Relaxed point defects in Cs2HgSnTe4 (I-42m)

Each is one defect in a periodic cell, named by the atoms that it adds and removes. Nearby atoms may have rearranged, and its site needn't be the most stable one. Unless it was free, the lattice is the bulk crystal's, which may come from another functional.

One Te vacancy (Cs12Hg6Sn6Te23, charge +2), loosely relaxed in r2SCAN+rVV10:
47
Lattice="-9.0727 9.0727 0 9.0727 9.0727 0 4.5364 4.5364 -11.308" pbc="T T T"
Sn 0.1 18.236 -11.242
Te 1.544 7.611 -9.65
Te -1.453 10.618 -9.656
Te 6.006 15.077 -9.511
Te 7.608 10.605 -9.432
Te 1.538 16.672 -9.428
Te 3.003 12.073 -9.32
Te 11.903 11.905 -9.186
Cs 4.573 8.918 -7.58
Hg -0.028 9.04 -7.646
Cs -0.158 13.643 -7.583
Sn 4.559 13.619 -7.641
Cs 8.965 13.849 -7.599
Hg -0.18 17.962 -7.578
Cs 4.773 18.02 -7.599
Sn -5.433 12.694 -6.638
Te 6.048 12.094 -5.86
Te 3.033 15.116 -5.867
Te 1.544 10.619 -5.765
Te 1.601 19.744 -5.817
Te 2.975 6.042 -5.579
Te -1.464 7.609 -5.567
Te -3.022 12.024 -5.567
Te -1.317 16.821 -5.297
Sn 0.087 9.16 -3.88
Hg 4.514 13.583 -3.897
Cs -0.026 4.526 -3.809
Cs -4.544 9.037 -3.803
Cs 4.586 9.241 -3.784
Cs 0.179 13.651 -3.774
Hg -4.41 13.721 -3.596
Sn 0.229 18.357 -3.555
Te 1.526 7.605 -2.09
Te -1.46 10.606 -2.089
Te -2.989 6.079 -1.99
Te 7.674 10.668 -1.757
Te 3.07 12.142 -1.837
Te 3.12 3.122 -1.713
Te -2.9 15.238 -1.732
Te 1.599 16.741 -1.734
Sn -4.453 4.612 -0.141
Cs 0.054 4.764 -0.071
Hg 8.564 8.576 -0.068
Hg -0.1 8.972 -0.112
Cs -4.302 9.119 -0.065
Cs 4.419 9.083 -0.013
Cs 0.022 13.495 -0.017

One Te vacancy (Cs12Hg6Sn6Te23, charge +1, atomic moments summing to 0.6 μB), loosely relaxed in r2SCAN+rVV10:
47
Lattice="-9.0727 9.0727 0 9.0727 9.0727 0 4.5364 4.5364 -11.308" pbc="T T T"
Sn 0.095 18.233 -11.245
Te 1.542 7.605 -9.603
Te -1.458 10.607 -9.605
Te 6.017 15.087 -9.491
Te 7.612 10.602 -9.434
Te 1.526 16.674 -9.428
Te 11.987 11.991 -9.304
Te 3.008 12.084 -9.3
Cs 4.602 8.93 -7.575
Hg -0.03 9.032 -7.628
Sn 4.568 13.629 -7.618
Cs -0.146 13.668 -7.581
Cs 8.998 13.811 -7.587
Cs 4.738 18.054 -7.582
Hg 8.981 8.982 -7.499
Sn -5.436 12.698 -6.714
Te 6.049 12.098 -5.834
Te 3.035 15.117 -5.842
Te 1.542 10.608 -5.73
Te 1.682 19.825 -5.75
Te 3.002 6.062 -5.617
Te -3.006 12.05 -5.604
Te -1.473 7.6 -5.539
Te 7.669 7.669 -5.386
Sn 0.08 9.148 -3.852
Hg 4.497 13.568 -3.871
Cs 0.013 4.515 -3.795
Cs -4.55 9.073 -3.797
Cs 4.584 9.209 -3.783
Cs 0.143 13.644 -3.772
Hg -4.429 13.708 -3.638
Sn 0.171 18.311 -3.606
Te 1.525 7.599 -2.052
Te -1.468 10.601 -2.057
Te -3.001 6.069 -1.964
Te 7.564 10.683 -1.818
Te 3.06 12.137 -1.805
Te -2.929 15.214 -1.771
Te 1.615 16.629 -1.816
Te 3.107 3.113 -1.703
Hg -0.475 17.666 -0.211
Sn -4.459 4.604 -0.1
Cs 0.042 4.723 -0.061
Hg -0.093 8.982 -0.092
Cs -4.344 9.105 -0.049
Cs 4.47 9.079 -0.009
Cs 0.02 13.54 -0.015

One Te vacancy (Cs12Hg6Sn6Te23, charge -1, atomic moments summing to 0.6 μB), relaxed in r2SCAN+rVV10:
47
Lattice="-9.0727 9.0727 0 9.0727 9.0727 0 4.5364 4.5364 -11.308" pbc="T T T"
Sn 9.132 9.137 -11.303
Hg 4.474 13.545 -11.276
Cs 9.082 13.585 -11.275
Cs 4.516 18.15 -11.26
Te 1.542 7.578 -9.507
Te -1.485 10.595 -9.51
Te 7.557 10.573 -9.503
Te 1.491 16.639 -9.497
Te 6.041 15.113 -9.364
Te 3.012 12.083 -9.227
Te 3.08 21.211 -9.138
Sn -4.19 13.954 -7.666
Hg -0.036 9.014 -7.525
Cs 4.557 8.995 -7.535
Hg 9.007 9.016 -7.492
Cs -0.079 13.637 -7.515
Sn 4.56 13.64 -7.505
Cs 9.075 13.663 -7.529
Cs 4.585 18.138 -7.537
Te 1.567 19.707 -5.755
Te 3.029 6.042 -5.739
Te -3.025 12.1 -5.739
Te 6.06 12.102 -5.724
Te 3.029 15.127 -5.708
Te 1.525 10.597 -5.615
Te -1.51 7.554 -5.478
Te -1.56 16.572 -5.54
Cs 0.088 4.502 -3.788
Sn 0.043 9.106 -3.757
Cs -4.563 9.164 -3.777
Hg 4.457 13.51 -3.766
Hg -4.53 13.608 -3.842
Cs -0.009 13.568 -3.76
Sn 0.059 18.198 -3.835
Cs 4.505 9.071 -3.744
Te 7.559 10.615 -1.953
Te 1.56 16.611 -1.973
Te -3.017 6.049 -1.908
Te 1.517 7.586 -1.926
Te -1.488 10.579 -1.936
Te -2.987 15.157 -1.84
Te -5.993 12.148 -1.745
Te 3.029 12.09 -1.706
Hg -0.568 17.546 -0.299
Sn -4.474 4.586 -0.007
Cs -0.018 4.58 -0.009
Cs -4.495 9.053 -0.024

One Cs vacancy (Cs11Hg6Sn6Te24, charge -1), relaxed in r2SCAN+rVV10:
47
Lattice="-9.0727 9.0727 0 9.0727 9.0727 0 4.5364 4.5364 -11.308" pbc="T T T"
Cs 4.521 18.178 -11.303
Te 1.493 7.556 -9.544
Te -1.496 10.572 -9.511
Te 7.617 10.601 -9.541
Te -3.015 15.056 -9.452
Te 1.542 16.659 -9.501
Te 6.049 15.116 -9.389
Te 3.002 12.145 -9.307
Te 3.014 21.147 -9.24
Cs 4.577 9.038 -7.929
Hg -0.065 8.935 -7.562
Hg 9.029 9.071 -7.553
Sn -4.462 13.612 -7.557
Sn 4.532 13.661 -7.557
Cs -0.025 13.647 -7.533
Cs 4.575 18.116 -7.535
Cs 9.058 13.643 -7.431
Te 3.098 6.035 -5.765
Te 6.011 12.13 -5.769
Te 1.51 10.572 -5.71
Te -3.001 12.095 -5.734
Te 3.023 15.145 -5.744
Te 10.552 10.588 -5.573
Te -1.508 16.621 -5.565
Te -1.481 7.541 -5.45
Cs 4.514 9.11 -3.898
Sn 0.072 9.143 -3.786
Hg -4.619 13.498 -3.761
Cs 0.034 13.585 -3.808
Hg 4.494 13.59 -3.769
Sn -0.002 18.131 -3.773
Cs -4.557 9.111 -3.75
Cs 0.029 4.507 -3.402
Te 1.552 7.653 -1.972
Te 7.561 10.508 -1.954
Te -1.485 10.603 -1.995
Te 1.521 16.629 -1.99
Te -3.031 15.108 -1.886
Te -3.055 6.053 -1.844
Te 3.031 12.09 -1.755
Te 3.024 3.03 -1.686
Sn -4.512 4.557 -0.01
Cs -4.494 9.043 -0.02
Hg -0.051 9.003 -0.014
Cs 4.563 9.044 -0.012
Sn -4.478 13.64 -0.002
Hg -0.072 18.051 0.001

One Hg vacancy (Cs12Hg5Sn6Te24, charge -2), loosely relaxed in r2SCAN+rVV10:
47
Lattice="-9.0727 9.0727 0 9.0727 9.0727 0 4.5364 4.5364 -11.308" pbc="T T T"
Sn 0.04 9.112 -11.201
Hg 4.442 13.511 -11.22
Te 7.605 10.603 -9.632
Te 1.527 16.674 -9.633
Te 1.512 7.589 -9.383
Te -1.481 10.576 -9.376
Te 6.025 15.101 -9.398
Te 6.111 6.115 -9.34
Te 3.002 12.084 -9.208
Te 11.96 11.959 -9.088
Sn 4.551 4.554 -7.751
Hg -0.073 18.069 -7.588
Cs 4.669 9.057 -7.549
Sn 4.557 13.65 -7.457
Cs 9.03 13.59 -7.536
Cs -0.013 13.758 -7.54
Cs 4.503 18.107 -7.544
Hg -0.077 8.98 -7.424
Te 3.067 6.062 -5.868
Te -3.017 12.139 -5.869
Te 10.545 10.553 -5.691
Te 1.502 10.578 -5.572
Te 6.057 12.125 -5.644
Te 3.041 15.134 -5.619
Te 7.556 7.561 -5.549
Te -1.513 7.554 -5.369
Hg 4.475 4.477 -3.925
Cs 0.098 4.5 -3.796
Cs 4.525 9.088 -3.782
Cs -4.562 9.189 -3.789
Cs -0.01 13.582 -3.79
Sn 0.027 18.169 -3.753
Sn 0.048 9.122 -3.664
Hg 4.44 13.497 -3.683
Te 1.653 16.547 -2.277
Te 7.486 10.699 -2.248
Te 6.038 6.044 -1.993
Te 1.523 7.582 -1.867
Te -1.49 10.597 -1.866
Te 3.048 3.05 -1.818
Te -3.047 6.026 -1.793
Te 3.014 12.087 -1.597
Sn 4.59 4.59 -0.112
Cs -0.043 4.38 -0.012
Cs -4.713 9.022 -0.024
Cs 4.825 9.079 -0.013
Cs 0.014 13.92 -0.008

One Hg vacancy (Cs12Hg5Sn6Te24, charge -1, atomic moments summing to 0.6 μB), relaxed in r2SCAN+rVV10:
47
Lattice="-9.0727 9.0727 0 9.0727 9.0727 0 4.5364 4.5364 -11.308" pbc="T T T"
Cs 9.315 13.612 -11.307
Sn 0.04 9.115 -11.236
Hg 4.424 13.49 -11.211
Te 7.6 10.597 -9.61
Te 1.519 16.669 -9.604
Te 5.994 6.008 -9.459
Te 1.52 7.598 -9.421
Te -1.467 10.593 -9.412
Te 6.029 15.108 -9.374
Te 2.999 12.072 -9.173
Te 11.967 11.978 -9.077
Sn 4.542 4.545 -7.642
Hg 8.979 8.981 -7.598
Hg -0.101 8.962 -7.472
Cs 4.649 9.07 -7.541
Cs 8.99 13.638 -7.525
Cs -0.011 13.738 -7.543
Cs 4.556 18.059 -7.515
Sn 4.566 13.661 -7.445
Te 3.065 6.076 -5.829
Te -3 12.136 -5.83
Te 1.496 19.635 -5.734
Te 7.534 7.549 -5.557
Te 1.489 10.557 -5.602
Te 6.058 12.119 -5.638
Te 3.045 15.15 -5.619
Te -1.518 7.571 -5.404
Hg 4.453 4.455 -3.884
Cs 0.147 4.572 -3.788
Cs 4.475 9.095 -3.786
Cs -4.499 9.23 -3.785
Cs 0.001 13.532 -3.797
Sn 0.04 18.168 -3.802
Sn 0.045 9.117 -3.684
Hg 4.397 13.463 -3.694
Te 1.64 16.569 -2.259
Te 7.548 10.705 -2.22
Te -3.022 15.118 -1.976
Te 1.53 7.608 -1.867
Te -1.46 10.604 -1.866
Te 3.03 3.039 -1.788
Te -3.058 6.02 -1.832
Te 3.003 12.075 -1.616
Sn 4.593 4.591 -0.101
Cs -0.053 4.522 -0.018
Cs -4.577 9.018 -0.02
Cs 0.019 13.857 -0.005

One interstitial Te atom (Cs12Hg6Sn6Te25, charge -2), relaxed in r2SCAN+rVV10:
49
Lattice="-9.0727 9.0727 0 9.0727 9.0727 0 4.5364 4.5364 -11.308" pbc="T T T"
Sn 9.005 9.139 -11.288
Cs 9.069 13.566 -11.252
Cs 4.403 18.135 -11.283
Te 1.46 7.536 -9.557
Te -1.666 10.639 -9.595
Te 5.996 6.025 -9.497
Te 7.46 10.618 -9.488
Te 1.414 16.692 -9.48
Te 5.934 15.095 -9.385
Te 2.953 12.09 -9.298
Te 12.017 12.087 -9.259
Hg 0.398 9.698 -7.905
Cs 4.511 8.947 -7.619
Hg 8.879 9.069 -7.554
Sn -4.481 13.594 -7.573
Cs -0.104 13.726 -7.582
Sn 4.545 13.558 -7.533
Cs 8.898 13.755 -7.483
Cs 4.503 18.115 -7.52
Te 1.852 10.991 -5.93
Te 3.036 5.987 -5.8
Te 5.989 11.919 -5.756
Te -3.008 12.083 -5.722
Te 2.976 14.985 -5.712
Te 10.463 10.628 -5.635
Te 7.493 7.533 -5.492
Te -0.313 8.141 -5.507
Te 6.4 15.886 -5.29
Hg 4.424 4.455 -3.784
Cs -0.017 4.627 -3.767
Cs 4.397 8.971 -3.776
Sn 9.02 9.112 -3.786
Hg 4.244 13.139 -3.776
Cs -0.043 13.584 -3.778
Cs -4.741 9.286 -3.709
Sn 0.705 9.77 -3.293
Te -3.287 5.946 -2.135
Te 7.478 10.601 -2.01
Te 1.411 16.662 -1.962
Te -1.703 10.669 -1.924
Te 5.979 6.029 -1.847
Te 2.917 3.062 -1.694
Te 1.62 7.412 -1.716
Te 2.744 11.848 -1.714
Hg -0.205 8.95 -0.088
Sn 4.419 13.566 -0.085
Cs -0.206 4.606 -0.033
Cs -4.488 8.995 -0.035
Hg 8.865 9.019 -0.016

One interstitial Te atom (Cs12Hg6Sn6Te25, charge -1, atomic moments summing to 0.6 μB), loosely relaxed in r2SCAN+rVV10:
49
Lattice="-9.0727 9.0727 0 9.0727 9.0727 0 4.5364 4.5364 -11.308" pbc="T T T"
Sn 9.008 9.143 -11.292
Cs 9.081 13.587 -11.262
Cs 4.413 18.161 -11.281
Te 1.456 7.561 -9.565
Te -1.657 10.623 -9.58
Te 5.991 6.017 -9.489
Te 7.465 10.612 -9.494
Te 1.41 16.679 -9.504
Te 5.93 15.091 -9.379
Te 2.946 12.074 -9.254
Te 12.024 12.09 -9.254
Hg 0.373 9.686 -7.855
Cs 4.522 8.937 -7.62
Hg 8.896 9.05 -7.558
Sn -4.484 13.597 -7.574
Cs -0.118 13.736 -7.572
Sn 4.545 13.566 -7.512
Cs 8.909 13.717 -7.493
Cs 4.477 18.109 -7.522
Te 3.043 5.985 -5.801
Te 1.837 10.981 -5.832
Te 6.001 11.926 -5.765
Te 10.457 10.623 -5.656
Te -3.021 12.09 -5.729
Te 2.986 14.997 -5.695
Te -0.319 8.013 -5.563
Te 7.505 7.543 -5.507
Te 6.344 15.883 -5.299
Hg 4.435 4.469 -3.776
Cs -0.033 4.596 -3.78
Cs 4.448 8.986 -3.766
Sn 9.022 9.12 -3.787
Hg 4.271 13.136 -3.785
Cs -0.063 13.616 -3.774
Cs -4.756 9.309 -3.704
Sn 0.604 9.674 -3.413
Te -3.289 5.945 -2.131
Te 7.487 10.6 -1.997
Te 1.417 16.664 -1.976
Te -1.635 10.636 -1.934
Te 5.979 6.038 -1.846
Te 1.572 7.506 -1.761
Te 2.924 3.072 -1.699
Te 2.787 11.893 -1.7
Sn 4.435 13.591 -0.073
Cs -0.194 4.631 -0.035
Cs -4.503 9 -0.045
Hg -0.185 8.985 -0.016
Hg 8.876 9.004 -0.02

One interstitial Cs atom (Cs13Hg6Sn6Te24, charge +1), loosely relaxed in r2SCAN+rVV10:
49
Lattice="-9.0727 9.0727 0 9.0727 9.0727 0 4.5364 4.5364 -11.308" pbc="T T T"
Cs 4.575 9.144 -11.284
Cs 4.591 18.129 -11.279
Sn 9.11 18.077 -11.282
Cs 9.086 13.542 -11.244
Te 1.618 16.27 -9.873
Te 1.563 7.511 -9.501
Te -1.405 10.546 -9.487
Te 7.6 10.523 -9.493
Te -3.081 15.028 -9.473
Te 6.135 15.063 -9.395
Te 3.05 12.136 -9.285
Te 3.178 21.237 -9.177
Hg 7.619 7.915 -8.365
Hg 0.148 9.068 -7.514
Cs 4.386 9.143 -7.49
Cs 0.059 13.565 -7.544
Sn 4.603 13.653 -7.549
Cs 4.992 18.077 -7.495
Cs 1.334 18.655 -7.483
Sn -4.41 13.706 -7.384
Cs 9.124 13.668 -7.428
Te 3.094 15.166 -5.753
Te 3.087 6.091 -5.666
Te 6.058 12.125 -5.727
Te 1.592 10.651 -5.58
Te -2.96 12.146 -5.647
Te -1.346 7.61 -5.518
Te -1.411 16.694 -5.495
Te 1.919 2.009 -4.62
Cs 4.589 9.109 -3.75
Hg 4.495 13.549 -3.755
Hg 4.6 4.612 -3.661
Cs -4.348 8.965 -3.718
Sn 0.099 9.177 -3.727
Sn 9.166 9.248 -3.721
Cs 0.042 13.595 -3.737
Cs -0.169 4.721 -3.631
Te 1.577 7.594 -1.981
Te 1.483 16.596 -2.02
Te -1.462 10.579 -1.903
Te 7.523 10.597 -1.906
Te 3.003 3.051 -1.84
Te -3.047 5.99 -1.77
Te -2.92 15.169 -1.774
Te 3.042 12.054 -1.742
Hg -0.36 17.743 -0.224
Cs -4.634 8.944 -0.057
Hg 0.009 8.981 -0.006
Sn -4.437 13.54 -0.05

One interstitial Cs atom (Cs13Hg6Sn6Te24, charge +2, atomic moments summing to 0.6 μB), relaxed in r2SCAN+rVV10:
49
Lattice="-9.0727 9.0727 0 9.0727 9.0727 0 4.5364 4.5364 -11.308" pbc="T T T"
Cs 4.578 9.125 -11.299
Cs 9.059 13.571 -11.256
Cs 4.531 18.095 -11.282
Te 1.359 16.414 -9.877
Te 1.563 7.522 -9.544
Te -1.448 10.53 -9.524
Te 7.568 10.575 -9.423
Te -3.078 15.009 -9.41
Te 6.1 15.065 -9.447
Te 3.055 12.096 -9.307
Te 3.165 21.236 -9.137
Hg 7.778 7.845 -8.415
Hg 0.166 9.109 -7.564
Sn 4.609 13.633 -7.596
Cs 4.416 9.056 -7.497
Cs 0.054 13.519 -7.543
Cs 9.128 13.762 -7.458
Cs 5.035 18.055 -7.527
Sn -4.413 13.68 -7.331
Cs 1.345 18.711 -7.306
Te 6.078 12.109 -5.787
Te 3.094 15.147 -5.812
Te 3.1 6.036 -5.563
Te -1.329 7.649 -5.559
Te 1.622 10.659 -5.617
Te -2.927 12.091 -5.63
Te -1.37 16.747 -5.485
Te 1.94 2.063 -4.453
Sn 0.147 9.169 -3.77
Cs 4.591 9.151 -3.761
Hg 4.49 13.502 -3.795
Cs 0.091 13.62 -3.769
Cs -0.231 4.743 -3.661
Cs -4.332 8.867 -3.731
Hg -4.351 13.618 -3.666
Sn 9.137 9.217 -3.605
Te 1.585 7.589 -1.991
Te -1.456 10.572 -1.989
Te 1.483 16.588 -1.926
Te -3.074 5.955 -1.801
Te 6.148 6.159 -1.806
Te 7.51 10.618 -1.84
Te -6.026 11.995 -1.847
Te 3.003 12.054 -1.774
Sn 4.531 4.712 -0.077
Cs -4.56 8.88 -0.06
Hg -0.327 17.812 -0.132
Hg -0.048 8.972 -0.044
Sn 4.54 13.526 -0.002

One interstitial Hg atom (Cs12Hg7Sn6Te24, charge +2), relaxed in r2SCAN+rVV10:
49
Lattice="-9.0727 9.0727 0 9.0727 9.0727 0 4.5364 4.5364 -11.308" pbc="T T T"
Sn 0.079 9.116 -11.29
Cs 4.509 9.149 -11.296
Cs 9.199 13.564 -11.294
Cs 4.589 18.277 -11.302
Hg 4.525 22.658 -11.278
Te 1.648 16.533 -9.719
Te 7.605 10.625 -9.564
Te 1.521 7.553 -9.522
Te -1.386 10.629 -9.515
Te 6.112 15.146 -9.46
Te 6.123 6.163 -9.323
Te 3.026 12.181 -9.337
Te 3.163 21.253 -9.204
Hg 7.8 8.686 -7.696
Sn 4.564 13.732 -7.655
Cs 4.955 18.254 -7.56
Sn 4.661 4.667 -7.451
Hg -0.005 8.991 -7.514
Cs 4.276 9.106 -7.537
Cs 0.016 13.556 -7.527
Cs 9.1 13.686 -7.536
Hg 1.623 17.156 -7.029
Te 6.013 12.138 -5.866
Te 3.049 6.06 -5.672
Te 3.129 15.173 -5.723
Te 1.469 19.593 -5.674
Te 1.473 10.6 -5.586
Te -2.949 12.22 -5.643
Te -1.464 7.54 -5.477
Te -1.594 16.492 -5.309
Cs 0.069 4.51 -3.781
Cs -4.512 9.181 -3.777
Hg 4.458 4.487 -3.717
Sn 0.026 9.109 -3.74
Cs 4.478 9.132 -3.749
Sn 9.093 9.129 -3.717
Cs 0.166 13.555 -3.721
Hg 4.866 13.152 -3.567
Te 1.535 7.589 -1.967
Te -1.481 10.626 -1.968
Te 7.594 10.625 -1.953
Te 1.54 16.706 -1.969
Te -3.024 6.041 -1.897
Te -2.983 15.136 -1.857
Te 3.028 3.037 -1.688
Te 3.06 12.07 -1.668
Hg -0.015 9.063 -0.051
Cs -4.527 9.013 -0.048
Sn -4.455 13.656 -0.042

One interstitial Hg atom (Cs12Hg7Sn6Te24, charge +1, atomic moments summing to 0.6 μB), relaxed in r2SCAN+rVV10:
49
Lattice="-9.0727 9.0727 0 9.0727 9.0727 0 4.5364 4.5364 -11.308" pbc="T T T"
Sn 0.098 9.124 -11.281
Cs 4.523 9.124 -11.296
Cs 9.185 13.537 -11.294
Hg 4.511 22.646 -11.295
Te 1.766 16.501 -9.787
Te 1.53 7.548 -9.51
Te -1.375 10.631 -9.5
Te 7.499 10.666 -9.514
Te 6.109 15.142 -9.456
Te 6.1 6.136 -9.341
Te 3.017 12.163 -9.31
Te 3.149 21.214 -9.225
Hg 7.902 8.591 -7.718
Sn 4.563 13.73 -7.637
Cs 4.94 18.236 -7.573
Hg 0.001 8.979 -7.507
Cs 4.334 9.098 -7.531
Cs 0.001 13.627 -7.52
Cs 9.096 13.635 -7.531
Sn -4.43 13.713 -7.475
Hg 1.585 17.153 -7.088
Te 6.018 12.143 -5.842
Te 3.041 6.055 -5.708
Te -2.955 12.205 -5.673
Te 3.123 15.188 -5.724
Te 1.468 10.612 -5.603
Te 1.493 19.571 -5.626
Te -1.459 7.526 -5.469
Te 7.354 7.361 -5.192
Cs 0.094 4.496 -3.776
Cs -4.512 9.195 -3.765
Hg 4.483 4.513 -3.707
Sn 0.027 9.116 -3.734
Sn 9.04 9.083 -3.74
Cs 4.422 9.182 -3.731
Cs 0.156 13.55 -3.741
Hg 4.84 13.204 -3.579
Te 6.142 6.142 -1.985
Te 1.53 7.582 -1.955
Te 7.589 10.624 -1.954
Te 1.543 16.709 -1.981
Te -3.003 6.059 -1.881
Te -1.473 10.635 -1.944
Te -5.999 12.142 -1.689
Te 3.068 12.08 -1.652
Sn 4.655 4.68 -0.005
Cs -4.545 9.049 -0.042
Hg -0.028 9.038 -0.032
Cs 0.061 13.773 -0.006

One interstitial Sn atom (Cs12Hg6Sn7Te24, charge +4), loosely relaxed in r2SCAN+rVV10:
49
Lattice="-9.0727 9.0727 0 9.0727 9.0727 0 4.5364 4.5364 -11.308" pbc="T T T"
Sn 0.119 18.106 -11.272
Hg 4.039 13.966 -10.992
Te 1.523 7.582 -9.619
Te 7.683 10.527 -9.497
Te -3.05 14.952 -9.511
Te 1.605 16.577 -9.522
Te -1.24 10.291 -9.367
Te 6.08 15.054 -9.393
Te 3.125 21.063 -9.287
Te 2.997 12.076 -9.191
Sn -3.14 12.226 -8.897
Cs 9.064 13.626 -7.558
Cs 4.636 9.039 -7.548
Sn 4.587 13.621 -7.487
Cs 0.123 13.8 -7.514
Cs 4.532 17.924 -7.493
Hg 0 18.016 -7.535
Sn 4.006 5.141 -7.39
Hg 0.294 8.599 -7.31
Te -3.246 12.37 -6.088
Te 6.11 12.072 -5.792
Te 1.47 10.597 -5.677
Te 3.076 15.1 -5.682
Te 1.553 19.647 -5.697
Te -1.562 7.515 -5.467
Te -1.498 16.639 -5.5
Te 2.626 6.507 -5.117
Hg 4.514 13.456 -3.86
Cs -0.082 4.338 -3.772
Sn 0.003 9.121 -3.824
Sn 9.127 9.145 -3.838
Cs -4.561 9.232 -3.804
Cs 4.676 9.297 -3.822
Cs -0.009 13.552 -3.803
Hg 4.079 4.819 -3.446
Te 1.719 7.407 -2.461
Te -2.965 6.069 -2.01
Te -1.467 10.554 -1.987
Te 7.587 10.623 -1.964
Te 1.529 16.624 -2.049
Te -2.969 15.054 -1.873
Te 3.016 12.06 -1.816
Te -6.048 12.029 -1.648
Hg 8.715 8.744 -0.325
Sn 4.695 13.564 -0.298
Cs 0.042 4.739 -0.064
Cs 4.494 8.97 -0.063
Cs -4.433 8.946 -0.015
Cs 0.066 13.564 -0.042

One interstitial Sn atom (Cs12Hg6Sn7Te24, charge +2), relaxed in r2SCAN+rVV10:
49
Lattice="-9.0727 9.0727 0 9.0727 9.0727 0 4.5364 4.5364 -11.308" pbc="T T T"
Cs 4.481 18.324 -11.303
Hg 4.458 13.588 -11.241
Te 1.524 7.602 -9.573
Te -1.552 10.679 -9.576
Te 7.574 10.671 -9.574
Te 1.536 16.72 -9.568
Te 6.025 6.084 -9.46
Te 12.107 12.151 -9.353
Te 6.041 15.165 -9.35
Te 2.949 12.087 -9.305
Hg -0.098 9.059 -7.774
Sn 4.556 4.614 -7.629
Cs 4.591 9.085 -7.586
Hg 9.037 9.109 -7.629
Sn 4.508 13.629 -7.639
Cs 9.048 13.654 -7.561
Cs -0.038 13.75 -7.563
Cs 4.511 18.185 -7.573
Te 3.047 6.102 -5.838
Te -3.018 12.194 -5.833
Te 10.592 10.646 -5.718
Te 5.967 12.129 -5.669
Te 3.04 15.1 -5.654
Te 7.595 7.651 -5.611
Te 1.548 10.692 -5.621
Te -1.313 7.834 -5.539
Hg 3.37 12.476 -4.267
Sn 5.771 14.87 -4.343
Sn 9.113 9.183 -3.862
Cs 0.264 4.576 -3.775
Hg 4.524 4.583 -3.846
Cs 4.542 8.954 -3.777
Cs -4.554 9.406 -3.759
Cs -0.175 13.686 -3.791
Sn 0.147 9.287 -3.617
Te 7.584 10.671 -2.08
Te 1.532 16.728 -2.084
Te 6.037 6.1 -1.87
Te 1.529 7.656 -1.877
Te -1.48 10.668 -1.875
Te 3.065 3.127 -1.8
Te 2.884 12.03 -1.572
Te -2.889 6.252 -1.489
Hg 9.014 9.071 -0.099
Cs 0.048 4.523 -0.007
Sn -4.55 4.601 -0.02
Sn 4.569 4.634 -0.029
Cs 4.639 9.084 -0.015
Cs -4.617 9.195 -0.021

One interstitial Sn atom (Cs12Hg6Sn7Te24, charge +3, atomic moments summing to 0.6 μB), loosely relaxed in r2SCAN+rVV10:
49
Lattice="-9.0727 9.0727 0 9.0727 9.0727 0 4.5364 4.5364 -11.308" pbc="T T T"
Sn 0.106 18.122 -11.296
Hg 4.04 13.955 -11.021
Te 1.656 7.433 -9.574
Te -1.159 10.266 -9.484
Te 7.678 10.527 -9.485
Te 1.596 16.596 -9.526
Te -3.107 15.014 -9.439
Te 6.091 15.04 -9.419
Te 3.011 12.075 -9.2
Te 3.019 21.137 -9.244
Sn -3.157 12.216 -8.834
Cs 4.622 9.103 -7.505
Sn 4.594 13.628 -7.504
Cs 9.012 13.616 -7.523
Cs 0.102 13.789 -7.505
Hg -0.011 18.01 -7.53
Cs 4.516 17.953 -7.523
Sn 3.952 5.173 -7.405
Hg 0.296 8.616 -7.404
Te -3.31 12.513 -5.945
Te 6.095 12.088 -5.783
Te 1.484 10.606 -5.718
Te 3.082 15.111 -5.709
Te 1.526 19.664 -5.685
Te -1.546 7.519 -5.514
Te -1.503 16.632 -5.487
Te 2.608 6.521 -5.123
Sn 0.037 9.106 -3.877
Cs -0.126 4.338 -3.797
Sn 9.123 9.139 -3.824
Cs -4.558 9.158 -3.814
Cs 4.675 9.289 -3.819
Hg 4.489 13.487 -3.834
Cs 0.041 13.588 -3.814
Hg 4.165 4.717 -3.582
Te 1.735 7.41 -2.476
Te -2.952 6.015 -1.996
Te -1.449 10.541 -2.022
Te 7.585 10.614 -1.969
Te 1.513 16.645 -2.014
Te -2.987 15.07 -1.883
Te 3.042 12.033 -1.791
Te -6.044 12.034 -1.664
Hg 8.733 8.785 -0.241
Sn 4.785 13.458 -0.228
Cs 4.481 8.958 -0.065
Cs 0.075 4.702 -0.041
Cs -4.482 8.948 -0.02
Cs 0.066 13.579 -0.03

One interstitial Sn atom (Cs12Hg6Sn7Te24, charge +1, atomic moments summing to 0.6 μB), relaxed in r2SCAN+rVV10:
49
Lattice="-9.0727 9.0727 0 9.0727 9.0727 0 4.5364 4.5364 -11.308" pbc="T T T"
Hg 4.47 13.615 -11.25
Cs 4.444 18.32 -11.304
Te 1.55 7.592 -9.604
Te -1.551 10.695 -9.599
Te 7.575 10.663 -9.538
Te 6.117 15.26 -9.544
Te 1.529 16.717 -9.54
Te 6.04 6.103 -9.425
Te 2.961 12.096 -9.341
Te 12.096 12.162 -9.301
Hg -0.015 9.126 -7.775
Sn 4.562 13.701 -7.671
Sn 4.569 4.626 -7.594
Cs 4.56 9.091 -7.578
Hg 9.017 9.078 -7.594
Cs -0.021 13.723 -7.551
Cs 9.031 13.689 -7.556
Cs 4.542 18.16 -7.57
Te 3.049 6.103 -5.799
Te -3.012 12.193 -5.796
Te 10.575 10.639 -5.7
Te 7.579 7.637 -5.569
Te -1.288 7.848 -5.61
Te 1.589 10.728 -5.617
Te 6.06 12.061 -5.64
Te 2.965 15.207 -5.593
Sn 5.719 14.824 -4.47
Hg 3.45 12.557 -4.257
Cs 0.212 4.563 -3.776
Hg 4.505 4.559 -3.815
Cs 4.547 8.988 -3.75
Sn 9.109 9.173 -3.819
Cs -4.567 9.359 -3.759
Cs -0.142 13.689 -3.768
Sn 0.143 9.288 -3.67
Te 7.589 10.658 -2.02
Te 1.533 16.724 -2.028
Te 6.023 6.093 -1.861
Te 1.52 7.651 -1.931
Te -1.495 10.668 -1.934
Te 3.045 3.106 -1.763
Te -3.008 6.146 -1.629
Te 2.835 11.972 -1.576
Hg 9.026 9.072 -0.059
Cs 0.019 4.575 0
Sn 4.559 4.627 -0.006
Cs 4.635 9.042 -0.018
Cs -4.569 9.155 -0.02
Sn 4.472 13.619 -0.027
